Relaxed surfaces of ScSnRu2 (Fm-3m)

Miller indices refer to the conventional cell with roughly a = 6.3 Å. A slab's termination, or an adsorbate's site, needn't be the most stable one. Unless it was free, the lattice is the bulk crystal's, which may come from another functional.

A (110) slab (8 Ru, 4 Sc and 4 Sn atoms), relaxed in RPBE:
16
Lattice="4.5732 0 0 0 6.4675 0 0 0 21.7599" pbc="T T F"
Sn 0 3.234 7.363
Sc 0 0 7.476
Ru 2.287 1.718 7.595
Ru 2.287 4.75 7.595
Sn 2.287 0 9.749
Ru 0 1.608 9.714
Ru 0 4.86 9.714
Sc 2.287 3.234 9.778
Sc 0 0 11.982
Ru 2.287 1.626 12.046
Sn 0 3.234 12.011
Ru 2.287 4.842 12.046
Ru 0 1.516 14.165
Ru 0 4.952 14.165
Sc 2.287 3.234 14.284
Sn 2.287 0 14.397

A (110) slab with N added as an adsorbate (1 N, 16 Ru, 8 Sc and 8 Sn atoms), relaxed in RPBE with the first 16 atoms held:
33
Lattice="4.5732 6.4675 0 -4.5732 6.4675 0 0 0 21.7599" pbc="T T F"
Sn 0 3.234 6.113
Sn 0 9.701 6.113
Sc 0 0 6.226
Sc 0 6.468 6.226
Ru -2.287 4.75 6.345
Ru 2.287 4.75 6.345
Ru -2.287 8.186 6.345
Ru 2.287 8.186 6.345
Ru 0 1.608 8.464
Sc -2.287 3.234 8.528
Sc 2.287 3.234 8.528
Ru 0 4.86 8.464
Sn -2.287 6.468 8.499
Sn 2.287 6.468 8.499
Ru 0 8.076 8.464
Ru 0 11.327 8.464
Sn 0 3.234 10.689
Sc 0 6.508 10.687
Sc 0 12.897 10.687
Ru -2.259 4.834 10.836
Ru 2.259 4.834 10.836
Ru -2.314 8.103 10.837
Ru 2.314 8.103 10.837
Sn 0 9.702 10.78
Ru 0 7.93 12.925
Ru 0 11.475 12.925
Ru 0 1.66 13.034
Ru 0 4.811 13.033
Sn -2.287 6.469 13.131
Sn 2.287 6.469 13.131
Sc -2.143 9.703 13.118
Sc 2.143 9.703 13.118
N 0 3.236 13.995
